Relaxed structures from a DFT study of SiF2I adsorbed on Si/Ti-terminated C54-TiSi2(131) (axes a < b < c)

They can include metastable forms and reference structures, such as a clean host or a free molecule. Learned potentials proposed many of the starting structures, and made any amorphous part.

A slab (F2ISi49Ti24), relaxed in rev-vdW-DF2 with the first 36 atoms held:
76
Lattice="11.2998 0 0 -0.3276 9.7828 0 0 0 25" pbc="T T F"
Ti 2.534 0.134 6.02
Si -0.004 1.211 6
Si 8.731 2.317 6.04
Ti 6.192 3.394 6.02
Si 3.653 4.472 6
Si 1.088 5.578 6.04
Ti 9.849 6.655 6.02
Si 7.311 7.733 6
Si 4.746 8.839 6.04
Si 6.667 0.95 6.575
Si 4.103 2.057 6.615
Ti 1.564 3.134 6.596
Si 10.325 4.211 6.575
Si 7.76 5.317 6.615
Ti 5.221 6.395 6.596
Si 2.682 7.472 6.575
Si 0.117 8.578 6.615
Ti 8.879 9.656 6.596
Si 4.083 0.167 8.302
Si 1.518 1.274 8.342
Ti 10.279 2.351 8.322
Si 7.74 3.428 8.302
Si 5.175 4.535 8.342
Ti 2.636 5.612 8.322
Si 0.098 6.689 8.302
Si 8.832 7.796 8.342
Ti 6.294 8.873 8.322
Si 8.189 1.013 8.918
Ti 5.651 2.09 8.898
Si 3.112 3.168 8.878
Si 0.547 4.274 8.918
Ti 9.308 5.351 8.898
Si 6.769 6.428 8.878
Si 4.204 7.535 8.918
Ti 1.666 8.612 8.898
Si 10.427 9.69 8.878
Ti 3.044 1.335 10.647
Si 0.518 2.389 10.623
Si 4.17 5.652 10.615
Si 7.84 8.904 10.649
Si 5.615 0.25 10.679
Si 9.258 3.507 10.681
Ti 6.704 4.582 10.678
Si 1.605 6.782 10.689
Ti 10.37 7.85 10.677
Ti 9.749 1.033 11.186
Si 7.217 2.138 11.213
Ti 2.085 4.305 11.187
Si 10.883 5.401 11.184
Ti 5.753 7.541 11.207
Si 3.232 8.672 11.189
Si 0.961 0.003 11.296
Si 4.604 3.271 11.258
Si 8.278 6.504 11.281
Si 4.626 1.314 12.792
Ti 10.783 3.526 12.893
Si 8.329 4.502 12.91
Ti 3.14 6.782 12.88
Si 0.691 7.817 12.918
Ti 7.086 0.284 12.969
Si 1.979 2.476 12.95
Si 5.606 5.709 12.968
Si 9.305 9.004 12.983
Ti 9.859 6.512 13.448
Si 7.341 7.513 13.435
Si 4.701 8.638 13.422
Si -0.027 1.037 13.494
Si 8.816 2.025 13.521
Ti 6.176 3.259 13.528
Si 3.564 4.307 13.482
Si 1.093 5.359 13.522
Ti 2.572 0.025 13.558
Si 6.312 0.913 15.294
F 6.134 2.654 15.517
I 3.641 0.598 16.113
F 6.96 0.606 16.736

A slab (F2ISi49Ti24), relaxed in rev-vdW-DF2 with the first 36 atoms held:
76
Lattice="11.2998 0 0 -0.3276 9.7828 0 0 0 25" pbc="T T F"
Ti 2.534 0.134 6.02
Si -0.004 1.211 6
Si 8.731 2.317 6.04
Ti 6.192 3.394 6.02
Si 3.653 4.472 6
Si 1.088 5.578 6.04
Ti 9.849 6.655 6.02
Si 7.311 7.733 6
Si 4.746 8.839 6.04
Si 6.667 0.95 6.575
Si 4.103 2.057 6.615
Ti 1.564 3.134 6.596
Si 10.325 4.211 6.575
Si 7.76 5.317 6.615
Ti 5.221 6.395 6.596
Si 2.682 7.472 6.575
Si 0.117 8.578 6.615
Ti 8.879 9.656 6.596
Si 4.083 0.167 8.302
Si 1.518 1.274 8.342
Ti 10.279 2.351 8.322
Si 7.74 3.428 8.302
Si 5.175 4.535 8.342
Ti 2.636 5.612 8.322
Si 0.098 6.689 8.302
Si 8.832 7.796 8.342
Ti 6.294 8.873 8.322
Si 8.189 1.013 8.918
Ti 5.651 2.09 8.898
Si 3.112 3.168 8.878
Si 0.547 4.274 8.918
Ti 9.308 5.351 8.898
Si 6.769 6.428 8.878
Si 4.204 7.535 8.918
Ti 1.666 8.612 8.898
Si 10.427 9.69 8.878
Si 5.627 0.223 10.65
Ti 3.034 1.33 10.633
Si 0.516 2.391 10.623
Si 4.16 5.663 10.617
Si 9.252 3.512 10.682
Ti 6.705 4.58 10.679
Si 1.597 6.791 10.698
Ti 10.362 7.862 10.7
Si 7.838 8.907 10.655
Ti 9.753 1.037 11.186
Si 7.231 2.128 11.21
Si 4.594 3.29 11.239
Ti 2.077 4.309 11.177
Si 10.883 5.409 11.182
Ti 5.753 7.537 11.218
Si 3.224 8.671 11.196
Si 0.964 0.009 11.314
Si 8.272 6.503 11.273
Si 4.621 1.325 12.654
Ti 10.774 3.53 12.884
Si 8.318 4.501 12.915
Ti 3.13 6.775 12.884
Ti 7.037 0.294 13.003
Si 1.967 2.472 12.964
Si 5.594 5.677 12.987
Si 0.704 7.851 12.96
Si 9.294 9.037 13.024
Ti 9.858 6.527 13.439
Si 7.346 7.489 13.421
Si -0.028 1.055 13.531
Si 8.793 2.037 13.513
Si 3.524 4.306 13.468
Si 1.088 5.359 13.515
Si 4.763 8.518 13.455
Ti 2.649 0.044 13.573
Ti 6.185 3.18 13.569
Si 5.613 0.658 15.148
F 3.891 0.615 15.388
I 5.808 3.352 16.259
F 6.013 0.056 16.589

A slab (F2ISi49Ti24), relaxed in rev-vdW-DF2 with the first 36 atoms held:
76
Lattice="11.2998 0 0 -0.3276 9.7828 0 0 0 25" pbc="T T F"
Ti 2.534 0.134 6.02
Si -0.004 1.211 6
Si 8.731 2.317 6.04
Ti 6.192 3.394 6.02
Si 3.653 4.472 6
Si 1.088 5.578 6.04
Ti 9.849 6.655 6.02
Si 7.311 7.733 6
Si 4.746 8.839 6.04
Si 6.667 0.95 6.575
Si 4.103 2.057 6.615
Ti 1.564 3.134 6.596
Si 10.325 4.211 6.575
Si 7.76 5.317 6.615
Ti 5.221 6.395 6.596
Si 2.682 7.472 6.575
Si 0.117 8.578 6.615
Ti 8.879 9.656 6.596
Si 4.083 0.167 8.302
Si 1.518 1.274 8.342
Ti 10.279 2.351 8.322
Si 7.74 3.428 8.302
Si 5.175 4.535 8.342
Ti 2.636 5.612 8.322
Si 0.098 6.689 8.302
Si 8.832 7.796 8.342
Ti 6.294 8.873 8.322
Si 8.189 1.013 8.918
Ti 5.651 2.09 8.898
Si 3.112 3.168 8.878
Si 0.547 4.274 8.918
Ti 9.308 5.351 8.898
Si 6.769 6.428 8.878
Si 4.204 7.535 8.918
Ti 1.666 8.612 8.898
Si 10.427 9.69 8.878
Si 0.525 2.393 10.634
Si 4.177 5.636 10.636
Si 7.828 8.915 10.623
Si 5.6 0.246 10.682
Ti 3.051 1.323 10.679
Si 9.259 3.515 10.681
Ti 6.716 4.581 10.659
Si 1.604 6.784 10.691
Ti 10.352 7.863 10.669
Ti 9.729 1.039 11.182
Si 7.228 2.138 11.178
Si 10.874 5.414 11.176
Ti 5.763 7.548 11.162
Si 3.229 8.662 11.191
Si 0.959 0.004 11.274
Si 4.623 3.245 11.286
Ti 2.085 4.301 11.271
Si 8.264 6.522 11.27
Ti 7.129 0.274 12.887
Si 4.681 1.262 12.906
Ti 10.789 3.54 12.892
Si 8.332 4.539 12.883
Ti 3.131 6.79 12.907
Si 0.63 7.868 12.909
Si 1.978 2.428 12.984
Si 5.659 5.739 12.95
Si 9.296 9.008 12.977
Ti 6.216 3.249 13.448
Si 0.974 5.474 13.446
Ti 9.833 6.54 13.449
Si 4.828 8.566 13.44
Si 11.195 1.07 13.483
Si 8.752 2.094 13.518
Si 3.731 4.268 13.476
Si 7.274 7.569 13.472
Ti 2.237 9.759 13.586
Si 2.923 6.947 15.376
I 2.688 0.033 16.252
F 1.686 6.521 16.334
F 4.158 6.829 16.409

A slab (F2ISi49Ti24), relaxed in rev-vdW-DF2 with the first 36 atoms held:
76
Lattice="11.2998 0 0 -0.3276 9.7828 0 0 0 25" pbc="T T F"
Ti 2.534 0.134 6.02
Si -0.004 1.211 6
Si 8.731 2.317 6.04
Ti 6.192 3.394 6.02
Si 3.653 4.472 6
Si 1.088 5.578 6.04
Ti 9.849 6.655 6.02
Si 7.311 7.733 6
Si 4.746 8.839 6.04
Si 6.667 0.95 6.575
Si 4.103 2.057 6.615
Ti 1.564 3.134 6.596
Si 10.325 4.211 6.575
Si 7.76 5.317 6.615
Ti 5.221 6.395 6.596
Si 2.682 7.472 6.575
Si 0.117 8.578 6.615
Ti 8.879 9.656 6.596
Si 4.083 0.167 8.302
Si 1.518 1.274 8.342
Ti 10.279 2.351 8.322
Si 7.74 3.428 8.302
Si 5.175 4.535 8.342
Ti 2.636 5.612 8.322
Si 0.098 6.689 8.302
Si 8.832 7.796 8.342
Ti 6.294 8.873 8.322
Si 8.189 1.013 8.918
Ti 5.651 2.09 8.898
Si 3.112 3.168 8.878
Si 0.547 4.274 8.918
Ti 9.308 5.351 8.898
Si 6.769 6.428 8.878
Si 4.204 7.535 8.918
Ti 1.666 8.612 8.898
Si 10.427 9.69 8.878
Si 0.53 2.373 10.608
Si 9.294 3.477 10.618
Si 4.149 5.653 10.6
Si 7.822 8.914 10.621
Si 5.589 0.268 10.71
Ti 3.047 1.335 10.688
Ti 6.699 4.589 10.69
Si 1.598 6.789 10.692
Ti 10.361 7.853 10.668
Ti 9.741 1.023 11.199
Si 7.231 2.152 11.203
Ti 2.077 4.303 11.21
Si 10.878 5.413 11.193
Ti 5.74 7.553 11.243
Si 3.235 8.673 11.178
Si 4.602 3.273 11.295
Si 8.279 6.515 11.289
Si 0.629 9.771 11.28
Si 8.396 4.471 12.761
Ti 7.14 0.308 12.904
Ti 10.811 3.507 12.851
Si 5.502 5.678 12.938
Ti 3.119 6.806 12.887
Si 0.653 7.78 12.939
Si 4.686 1.346 12.964
Si 1.991 2.466 12.978
Si 9.327 8.991 13.005
Si 7.301 7.658 13.389
Ti 2.543 0.002 13.455
Si -0.023 1.037 13.495
Si 8.833 2.046 13.547
Si 3.533 4.327 13.546
Si 1.081 5.352 13.525
Si 4.692 8.698 13.481
Ti 6.278 3.337 13.557
Ti 9.801 6.46 13.578
Si 7.306 5.631 14.769
F 6.972 4.024 15.449
F 8.913 5.795 15.456
I 6.039 6.749 16.676

A slab (F2ISi49Ti24), relaxed in rev-vdW-DF2 with the first 36 atoms held:
76
Lattice="11.2998 0 0 -0.3276 9.7828 0 0 0 25" pbc="T T F"
Ti 2.534 0.134 6.02
Si -0.004 1.211 6
Si 8.731 2.317 6.04
Ti 6.192 3.394 6.02
Si 3.653 4.472 6
Si 1.088 5.578 6.04
Ti 9.849 6.655 6.02
Si 7.311 7.733 6
Si 4.746 8.839 6.04
Si 6.667 0.95 6.575
Si 4.103 2.057 6.615
Ti 1.564 3.134 6.596
Si 10.325 4.211 6.575
Si 7.76 5.317 6.615
Ti 5.221 6.395 6.596
Si 2.682 7.472 6.575
Si 0.117 8.578 6.615
Ti 8.879 9.656 6.596
Si 4.083 0.167 8.302
Si 1.518 1.274 8.342
Ti 10.279 2.351 8.322
Si 7.74 3.428 8.302
Si 5.175 4.535 8.342
Ti 2.636 5.612 8.322
Si 0.098 6.689 8.302
Si 8.832 7.796 8.342
Ti 6.294 8.873 8.322
Si 8.189 1.013 8.918
Ti 5.651 2.09 8.898
Si 3.112 3.168 8.878
Si 0.547 4.274 8.918
Ti 9.308 5.351 8.898
Si 6.769 6.428 8.878
Si 4.204 7.535 8.918
Ti 1.666 8.612 8.898
Si 10.427 9.69 8.878
Si 0.511 2.383 10.619
Ti 6.715 4.573 10.636
Si 4.167 5.655 10.608
Si 7.832 8.902 10.625
Si 5.589 0.268 10.696
Ti 3.041 1.335 10.687
Si 9.264 3.506 10.667
Si 1.62 6.782 10.685
Ti 10.359 7.851 10.682
Ti 9.728 1.029 11.222
Si 7.221 2.151 11.202
Ti 2.084 4.3 11.189
Si 10.895 5.403 11.175
Si 3.234 8.675 11.184
Si 0.945 0 11.287
Si 4.617 3.267 11.273
Si 8.287 6.488 11.257
Ti 5.739 7.569 11.26
Ti 7.127 0.31 12.893
Ti 10.788 3.533 12.874
Si 8.331 4.552 12.854
Si 5.599 5.653 12.854
Ti 3.156 6.804 12.902
Si 0.698 7.795 12.904
Si 4.668 1.34 12.957
Si 1.968 2.478 12.965
Si 9.328 8.983 13.016
Si 7.272 7.611 13.412
Ti 2.536 0.016 13.452
Si -0.035 1.058 13.504
Si 8.764 2.101 13.526
Ti 6.228 3.305 13.535
Si 3.557 4.311 13.495
Si 1.113 5.351 13.5
Ti 9.89 6.494 13.503
Si 4.672 8.721 13.505
Si 7.548 6.702 15.54
F 9.23 6.417 15.569
I 6.655 4.374 16.212
F 7.415 7.536 16.906
